Relaxed structures: amorphous As50Ge10Se40

A learned potential made each cell by melting and quenching, and DFT then relaxed it at 0 K.

A cell of the glass, with its volume free (As50Ge10Se40), relaxed in r2SCAN+rVV10:
100
Lattice="14.142 0 0 0 14.142 0 0 0 14.142" pbc="T T T"
As 11.195 1.277 0.832
As 1.204 0.634 0.856
Se 5.77 4.742 0.942
As 0.594 3.075 0.966
As 5.511 12.394 1.547
Se 8.463 13.499 1.568
As 13.262 10.911 1.661
Se 4.427 0.384 1.807
As 12.889 6.969 1.842
Ge 4.655 8.892 1.774
As 11.506 9.062 1.783
Se 7.015 9.245 1.785
Se 3.475 10.938 1.823
As 3.683 5.492 1.946
As 1.02 7.788 1.947
Se 12.886 2.169 2.292
As 7.512 1.326 2.611
Se 9.484 4.439 2.751
Se 12.154 12.532 3.082
As 0.729 9.911 3.205
As 8.539 11.864 3.343
As 4.772 7.103 3.475
As 9.465 2.293 3.83
Se 3.727 3.889 3.763
As 6.131 12.131 3.947
Se 0.294 4.465 4.138
Se 10.946 9.178 4.075
As 12.655 6.101 4.22
Se 1.73 12.768 4.174
As 1.56 1.049 4.33
As 6.732 0.278 4.729
As 7.623 3.983 4.722
As 2.705 7.495 4.73
Ge 13.169 9.378 4.946
Ge 13.634 12.8 4.947
As 9.052 13.537 5.098
As 9.857 4.796 5.259
As 2.341 5.088 5.322
As 13.519 1.007 5.653
Se 9.232 7.06 5.793
Se 3.225 1.265 6.109
Se 13.602 7.34 6.081
Se 13.239 11.101 6.585
Se 6.162 8.547 6.802
Se 6.377 4.428 6.913
Ge 3.85 8.021 6.895
Se 8.913 12 6.946
Ge 7.393 6.52 7.211
Se 2.848 10.091 7.425
As 1.86 2.569 7.585
As 0.347 0.564 7.896
As 12.661 3.658 7.865
As 6.692 12.117 7.905
As 6.087 0.374 8.28
Se 10.384 4.222 8.37
Se 3.429 6.278 8.455
As 8.297 1.316 8.747
As 10.537 6.62 8.907
Se 12.558 1.551 8.99
Se 0.181 4.926 9.196
Se 3.557 2.51 9.312
Se 13.973 8.484 9.326
Se 8.201 6.801 9.442
As 3.98 10.935 9.399
Se 10.219 9.822 9.782
Se 13.431 12.19 10.08
As 9.333 13.637 10.1
As 6.969 2.751 10.308
As 5.511 9.113 10.262
As 7.461 12.039 10.282
Ge 12.526 10.052 10.353
As 3.729 7.33 10.601
As 5.578 13.646 10.61
Ge 13.544 6.613 10.712
Se 2.364 10.303 11.144
Se 1.4 0.419 11.176
As 2.09 2.845 11.212
Se 11.278 6.229 11.244
Se 5.087 5.446 11.316
As 10.256 2.392 11.596
Se 8.519 4.025 11.607
As 0.734 11.797 11.952
As 6.639 1.157 12.134
Ge 10.119 9.515 12.18
As 8.954 0.383 12.352
As 5.112 9.996 12.573
Se 0.764 6.436 12.745
Se 12.443 9.76 12.723
Se 8.748 7.68 12.836
As 13.552 3.262 12.893
Ge 14.014 0.86 12.977
Se 3.67 2.7 13.05
Se 8.932 11.227 13.342
As 5.912 6.383 13.362
Se 12.037 13.765 13.381
Ge 7.335 9.476 13.574
As 3.309 0.371 13.747
As 11.235 3.347 13.672
As 3.973 8.045 13.689
As 1.326 8.586 13.696

A cell of the glass, with its volume free (As50Ge10Se40), relaxed in r2SCAN+rVV10:
100
Lattice="14.1533 0 0 0 14.1533 0 0 0 14.1533" pbc="T T T"
Se 2.167 10.672 0.03
As 0.76 2.248 0.214
As 10.999 7.208 0.409
Se 4.845 2.103 0.497
Se 13.811 5.459 0.69
Se 3.199 7.216 0.904
Ge 5.147 8.564 0.944
As 5.363 13.99 1.184
As 9.373 9.811 1.484
As 10.18 13.467 1.459
As 11.611 5.116 1.632
As 11.845 10.208 1.607
Se 6.922 7.179 1.751
Ge 2.988 11.205 2.154
Se 8.615 11.887 2.438
Se 3.317 13.6 2.441
Ge 14.018 12.354 2.491
Se 5.09 10.244 2.631
As 3.552 5.712 2.739
Se 6.865 0.714 2.972
Se 14.11 0.489 3.544
Se 11.938 11.586 3.604
Se 11.042 2.292 3.652
As 6.841 4.207 3.657
As 5.751 6.461 3.715
Se 0.571 3.901 3.841
Se 1.43 10.937 3.949
As 9.056 5.231 4.104
As 4.114 2.421 4.594
Se 13.102 7.512 4.627
As 12.085 0.396 4.739
Se 2.842 6.961 4.69
As 5.41 0.295 4.803
Ge 0.701 5.989 5.038
As 9.358 8.834 5.06
As 7.292 10.233 5.16
As 9.681 3.22 5.431
Ge 13.892 9.6 5.65
As 5.889 3.605 5.902
Ge 0.874 3.057 6.039
As 8.468 6.686 6.047
As 11.604 4.498 6.294
As 4.354 11.308 6.291
As 7.069 1.393 6.361
Se 2.873 1.953 6.59
Se 5.501 9.226 6.558
Se 1.281 12.743 6.555
As 13.226 1.506 6.761
As 9.833 13.06 6.89
As 11.683 11.477 7.021
As 1.79 8.859 7.064
As 10.574 9.222 7.231
Ge 8.028 11.424 7.177
Se 0.662 5.088 7.281
Se 10.305 6.094 7.548
As 2.447 11.075 7.927
As 5.864 12.41 8.01
Se 5.732 0.663 8.319
As 12.117 3.062 8.324
As 0.009 13.858 8.273
Se 9.925 2.08 8.611
Se 7.501 4.788 8.7
Se 8.76 9.748 8.703
Se 3.84 5.144 8.966
As 1.248 7.698 9.164
As 9.409 13.951 9.166
Se 1.505 1.088 9.517
As 5.552 3.593 9.487
Ge 12.095 11.35 9.494
As 9.289 4.518 10.311
Se 11.618 9.131 10.273
As 5.674 11.306 10.28
Se 0.208 11.38 10.309
Se 3.169 8.533 10.385
Se 11.094 13.194 10.636
Ge 13.963 9.03 10.657
As 3.583 6.282 11.143
Se 3.579 12.12 11.054
Se 9.583 6.747 11.198
Se 7.202 12.916 11.226
Se 0.936 4.231 11.436
As 0.3 0.429 11.5
Se 5.882 6.48 11.793
As 5.726 4.089 11.92
As 8.007 3.232 12.027
As 13.532 2.598 12.287
As 3.708 1.791 12.519
As 12.703 6.416 12.883
Se 0.07 8.31 12.919
Se 5.671 9.51 13.006
As 1.944 0.249 13.337
As 2.436 3.806 13.303
As 9.633 10.575 13.277
Ge 4.295 11.691 13.397
As 8.823 6.785 13.453
As 7.646 12.122 13.505
Se 8.726 0.118 13.86
Se 10.778 3.563 14.097
As 8.526 4.373 14.132
As 11.469 12.02 14.069

A cell of the glass, with its volume free (As50Ge10Se40), relaxed in r2SCAN+rVV10:
100
Lattice="14.1083 0 0 0 14.1083 0 0 0 14.1083" pbc="T T T"
Se 9.288 12.304 0.186
Se 6.49 5.15 0.59
As 13.996 11.089 0.641
Ge 1.971 7.451 0.67
Se 13.763 2.704 0.789
As 13.026 13.407 0.889
Se 2.631 5.168 0.989
Se 5.534 12.526 0.982
As 10.709 1.36 1.145
Se 12.605 5.923 1.193
As 0.97 0.69 1.492
As 2.009 12.033 1.497
As 6.126 10.253 1.67
As 10.006 3.652 1.83
Se 8.992 6.987 2.049
Ge 9.499 9.318 2.069
As 13.93 4.366 2.538
As 8.774 0.565 2.581
Se 1.087 8.418 2.644
Ge 11.202 6.88 2.884
Se 12.279 12.625 3.045
Se 11.632 9.205 3.124
As 2.652 10.197 3.11
Se 4.935 7.445 3.249
Se 7.945 10.776 3.152
Se 8.278 2.803 3.316
Ge 11.793 3.658 3.579
As 0.822 0.539 3.998
As 3.989 2.019 4.011
Ge 10.71 0.04 4.081
As 3.172 13.754 4.214
As 4.693 5.402 4.397
Se 1.708 2.745 4.521
Se 1.238 11.168 4.824
Se 11.288 5.606 4.878
As 12.198 1.774 5.145
As 5.205 8.957 5.095
As 6.531 0.153 5.342
Se 9.985 12.349 5.486
As 2.707 6.062 5.689
As 6.612 5.545 5.984
Se 7.093 7.899 6.079
Se 13.694 8.11 6.27
As 4.865 1.683 6.358
As 12.12 9.947 6.379
Ge 1.497 9.498 6.548
As 6.321 12.154 6.633
As 2.971 0.1 6.651
Se 8.246 1.331 6.697
As 3.559 8.123 6.795
Se 13.125 13.56 7.036
As 10.902 2.469 7.136
As 3.269 4.359 7.41
As 3.996 12.114 7.401
As 9.227 13.382 7.52
Se 13.867 5.089 7.558
Se 10.239 6.725 7.906
As 5.328 5.58 8.085
Se 8.854 10.292 8.203
As 12.887 11.485 8.234
Ge 10.855 8.976 8.279
As 11.344 0.381 8.41
As 12.947 3.148 8.576
As 1.033 10.717 8.681
As 5.718 13.039 8.885
As 1.699 5.471 9.002
As 1.031 1.92 9.083
Se 6.679 3.828 9.072
As 0.051 8.662 9.749
Se 5.956 10.985 10.134
Ge 9.671 6.299 10.163
As 9.814 3.871 10.518
As 11.869 9.43 10.501
As 8.338 10.828 10.501
Se 0.143 0.301 10.6
Se 4.08 1.836 10.592
As 1.109 3.733 10.659
Se 8.75 13.212 10.722
Se 12.267 3.897 10.775
Se 7.522 7.151 10.816
Ge 6.516 5.018 11.116
Se 4.211 5.461 11.484
Se 11.233 7.416 11.614
As 1.348 9.321 11.763
As 3.257 12.949 11.935
As 5.247 0.314 12.156
Se 0.05 11.308 12.369
As 10.54 13.094 12.412
As 2.763 2.582 12.461
As 1.465 0.405 12.637
Se 10.049 1.304 12.911
Se 9.578 4.522 12.864
As 7.291 3.621 13.026
Se 0.336 7.575 13.04
Ge 4.461 5.932 13.78
Se 7.177 9.299 13.789
As 9.475 9.967 13.817
Se 4.039 8.288 13.926
As 3.695 11.497 13.898
Se 4.587 1.57 14.047

A cell of the glass, with its volume free (As50Ge10Se40), relaxed in r2SCAN+rVV10:
100
Lattice="14.0955 0 0 0 14.0955 0 0 0 14.0955" pbc="T T T"
Se 12.49 4.296 0.031
As 0.049 1.424 0.323
Se 13.091 10.597 0.291
As 3.098 8.512 0.618
As 4.554 13.209 0.601
As 4.372 1.609 0.69
As 10.91 5.962 0.768
Ge 11.111 2.51 0.865
As 8.235 12.834 1.367
Se 9.176 10.642 1.586
Se 12.448 0.834 1.929
As 2.392 13.081 1.889
Se 5.519 10.272 2.19
As 2.453 1.415 2.304
As 4.096 4.61 2.321
Se 1.482 9.084 2.313
As 5.954 1.736 2.626
Se 9.878 3.564 2.614
As 6.006 12.591 2.55
As 0.956 5.197 2.728
Se 6.351 4.097 2.906
Ge 7.614 9.687 3.138
Se 4.235 6.865 3.154
Se 12.914 6.072 3.327
Se 9.125 14.086 3.268
Se 7.873 7.351 3.368
As 1.937 7.256 3.831
As 11.873 3.945 3.983
Se 11.824 11.55 4.074
As 4.018 1.39 4.22
As 3.688 3.795 4.649
Se 1.252 3.834 4.731
Ge 9.67 12.307 4.729
Se 7.901 10.788 5.218
Se 10.772 5.386 5.529
As 7.017 6.829 5.616
Se 4.236 11.879 5.704
Se 5.443 8.622 5.812
Se 0.543 10.17 5.889
Se 0.901 13.878 5.991
Se 7.898 2.589 6.096
As 11.438 0.664 6.348
As 12.434 11.068 6.357
Ge 2.07 11.927 6.617
Ge 9.68 3.892 6.992
Se 9.74 13.172 6.963
As 8.924 7.558 7.082
As 2.521 5.952 7.166
As 13.146 13.274 7.412
As 5.299 1.021 7.904
Se 4.673 5.115 7.923
Se 12.847 7.481 7.939
As 1.842 2.416 8.004
Ge 4.914 11.448 8.028
As 11.132 2.31 8.242
As 5.611 9.038 8.206
As 7.167 2.613 8.37
Se 2.559 8.071 8.416
As 0.931 4.672 8.53
Se 8.685 5.495 8.468
As 8.021 9.338 8.474
As 0.374 9.09 8.732
Se 2.676 11.734 8.925
As 6.433 13.218 9
Se 0.257 1.263 9.376
As 9.225 1.289 9.433
As 3.65 1.83 9.636
As 11.284 7.488 9.775
As 4.472 4.108 10.098
Se 11.457 9.868 10.224
Ge 2.22 4.949 10.593
Ge 13.418 3.106 10.8
Se 6.453 6.425 10.87
Ge 7.828 8.527 10.906
Se 0.217 12.066 10.948
As 0.41 8.229 11.128
Se 8.798 12.038 11.147
As 9.622 2.936 11.281
Se 5.717 9.83 11.277
As 5.372 13.378 11.279
As 12.155 12.97 11.377
As 12.799 6.517 11.52
As 2.629 7.256 11.484
As 7.158 2.941 11.596
As 9.973 10.146 12.134
Se 1.355 3.518 12.246
As 12.65 1.134 12.328
As 6.763 11.654 12.411
Ge 0.431 10.299 12.537
Se 6.854 0.764 12.603
As 9.586 6.214 12.807
As 10.25 1.225 13.005
As 6.101 6.281 13.216
As 11.512 7.728 13.246
Se 2.689 10.438 13.228
As 11.323 11.878 13.428
Se 6.986 4.021 13.71
Se 1.924 6.634 13.757
Se 1.208 13.482 13.91
Se 7.995 7.6 13.977

A cell of the glass, with its volume free (As50Ge10Se40), relaxed in r2SCAN+rVV10:
100
Lattice="14.1342 0 0 0 14.1342 0 0 0 14.1342" pbc="T T T"
Se 2.275 0.276 0.002
As 8.17 6.252 0.154
As 14.112 13.435 0.236
As 11.216 11.2 0.466
Se 9.129 12.376 0.488
Ge 10.118 0.388 0.617
Se 12.45 8.13 0.569
As 2.536 10.802 0.585
Se 6.367 10.297 0.709
As 13.213 1.537 0.781
Se 4.947 1.836 0.811
Se 11.489 4.319 0.895
Ge 5.911 12.968 0.881
As 10.367 9.011 1.243
As 7.088 2.976 1.317
As 3.402 12.865 1.576
Ge 4.313 9.677 1.837
Se 4.028 7.344 1.95
Se 0.745 10.517 2.217
Se 7.441 6.819 2.395
Se 1.655 4.91 2.536
As 11.569 0.825 2.562
As 0.432 12.893 2.62
As 9.896 4.022 2.655
As 1.79 7.327 2.949
As 12.168 12.601 3.142
As 9.688 6.393 3.23
Se 7.758 1.666 3.276
Se 7.739 12.135 3.561
As 1.91 1.873 3.7
As 6.199 14.038 3.739
Se 4.159 10.729 4.006
Se 12.865 7.138 4.598
As 11.27 3.418 4.663
As 4.461 3.84 4.747
As 2.071 4.449 4.838
Ge 6.359 10.821 4.969
Se 14.047 1.559 5.07
As 2.548 7.101 5.25
Se 7.639 8.823 5.281
As 3.269 0.667 5.403
Se 5.86 5.65 5.478
As 12.533 12.946 5.627
As 9.333 6.144 5.666
As 0.816 12.232 5.661
As 9.097 3.631 5.893
As 11.7 5.546 5.912
Se 11.423 10.857 6.108
Ge 6.844 14.119 6.134
As 9.326 14.035 6.164
As 0.421 7.684 6.294
As 1.188 0.304 6.732
As 3.981 2.581 6.811
As 9.325 11.716 6.981
Se 5.875 12.059 6.963
Se 6.143 1.823 7.499
As 1.458 10.742 7.634
Ge 5.549 6.494 7.704
As 7.505 9.006 7.757
As 0.641 5.709 7.929
Se 5.105 8.848 7.912
Se 12.215 2.906 8.257
As 9.841 3.321 8.31
Ge 9.467 0.854 8.412
Se 7.78 6.735 8.549
Se 2.867 12.438 8.657
Se 4.121 5.175 9.033
As 12.568 5.166 9.004
As 13.566 11.132 9.051
Se 12.834 8.832 9.161
As 10.334 11.788 9.269
Se 11.406 13.928 9.31
Ge 0.596 7.43 9.678
Se 7.645 0.252 9.855
Se 2.664 8.571 9.946
Se 7.329 10.569 10.726
Se 4.268 1.455 10.841
As 1.47 3.265 10.796
As 3.658 6.608 10.986
As 2.702 11.78 10.956
As 8.713 12.549 11.019
Se 0.476 1.076 11.07
As 13.381 4.371 11.252
Se 0.332 11.452 11.277
Se 5.775 7.598 11.618
Ge 2.533 0.018 11.652
Se 0.299 6.439 11.852
Se 10.408 7.32 11.853
Se 6.38 4.071 12.18
Se 11.229 10.806 12.219
As 12.373 8.647 12.312
As 5.571 10.8 12.361
Se 5.767 13.128 12.553
Ge 4.456 2.811 12.785
As 11.68 1.128 12.978
Se 2.307 3.799 13.04
As 10.379 3.307 13.103
As 8.913 8.456 13.363
As 5.809 6.04 13.475
As 8.484 1.852 13.759

A cell of the glass, with its volume free (As50Ge10Se40), relaxed in r2SCAN+rVV10:
100
Lattice="14.0709 0 0 0 14.0709 0 0 0 14.0709" pbc="T T T"
Se 12.602 13.894 0.034
Se 3.996 1.983 0.106
Se 8.057 9.407 0.23
As 8.881 0.744 0.27
Se 11.304 10.375 0.34
As 2.28 8.552 0.378
Se 2.425 12.859 0.436
Se 0.382 3.083 0.461
As 10.708 4.488 0.457
As 6.106 6.018 0.608
As 9.574 6.64 1.069
As 5.595 12.351 1.141
As 6.156 8.396 1.276
As 11.084 0.966 1.493
As 0.516 5.298 1.468
Se 2.71 5.374 2.404
As 13.798 1.995 2.524
Se 6.155 2.007 2.584
As 7.766 5.736 2.563
Ge 12.121 10.253 2.564
As 8.154 0.629 2.697
Se 7.343 12.481 2.788
Se 13.455 8.325 3.021
Se 13.142 12.379 3.07
As 2.005 1.54 3.339
As 13.188 4.292 3.344
Se 4.179 10.391 3.418
As 10.956 13.408 3.443
As 7.16 7.911 3.578
As 2.107 11.542 3.704
Se 10.367 9.859 4.13
Ge 2.386 3.796 4.159
Se 5.136 6.897 4.3
Se 10.521 6.045 4.767
Ge 11.858 8.067 4.813
Ge 5.57 1.786 4.914
Se 11.495 1.1 4.993
Ge 4.157 8.873 5.241
Se 0.414 4.546 5.287
Se 1.303 0.862 5.54
Ge 2.779 13.078 5.531
Se 4.285 3.704 5.591
As 0.905 10.398 5.659
As 5.215 13.519 5.67
Se 7.622 2.528 5.84
Se 1.959 8.236 5.805
As 8.438 13.397 6.5
Se 7.447 6.121 6.735
Se 12.85 8.208 6.88
As 9.819 6.537 7.013
Ge 10.78 13.991 6.969
Se 5.422 9.714 7.08
Se 12.181 12.062 7.123
As 10.632 10.218 7.343
Se 2.05 11.735 7.361
Se 8.392 11.221 7.507
Se 10.429 4.396 8.049
As 4.051 6.633 8.096
As 5.117 13.73 8.134
As 7.18 2.557 8.215
As 13.446 2.024 8.265
As 4.717 2.102 8.551
Se 1.757 5.95 8.596
As 7.544 0.109 8.666
As 3.883 9.046 8.822
As 11.111 1.386 8.933
Ge 7.342 6.071 9.118
As 0.188 0.103 9.686
Se 5.167 5.352 9.823
Se 10.615 9.886 9.782
As 11.613 7.693 9.859
Se 7.781 8.297 9.856
As 9.479 5.146 10.141
Se 13.925 8.409 10.055
As 13.673 3.619 10.2
As 2.048 4.231 10.215
As 11.904 13.552 10.352
Ge 5.666 9.037 10.565
Se 5.388 1.874 10.879
Se 6.366 11.28 11.118
Se 8.885 3.085 11.22
As 13.238 10.389 11.214
Se 1.518 11.038 11.636
As 0.103 1.665 11.668
As 3.218 1.441 11.939
As 2.336 7.662 12.053
As 11.827 1.137 12.229
As 11.013 7.581 12.301
As 4.817 7.623 12.389
Se 1.933 5.312 12.457
As 3.774 13.117 12.474
Se 12.06 5.45 12.791
Se 9.094 12.722 13.144
As 8.068 6.277 13.176
As 12.838 8.957 13.256
Ge 7.098 11.433 13.416
As 8.507 3.851 13.46
As 5.647 0.248 13.689
As 4.418 9.511 13.869
As 1.144 10.889 13.985
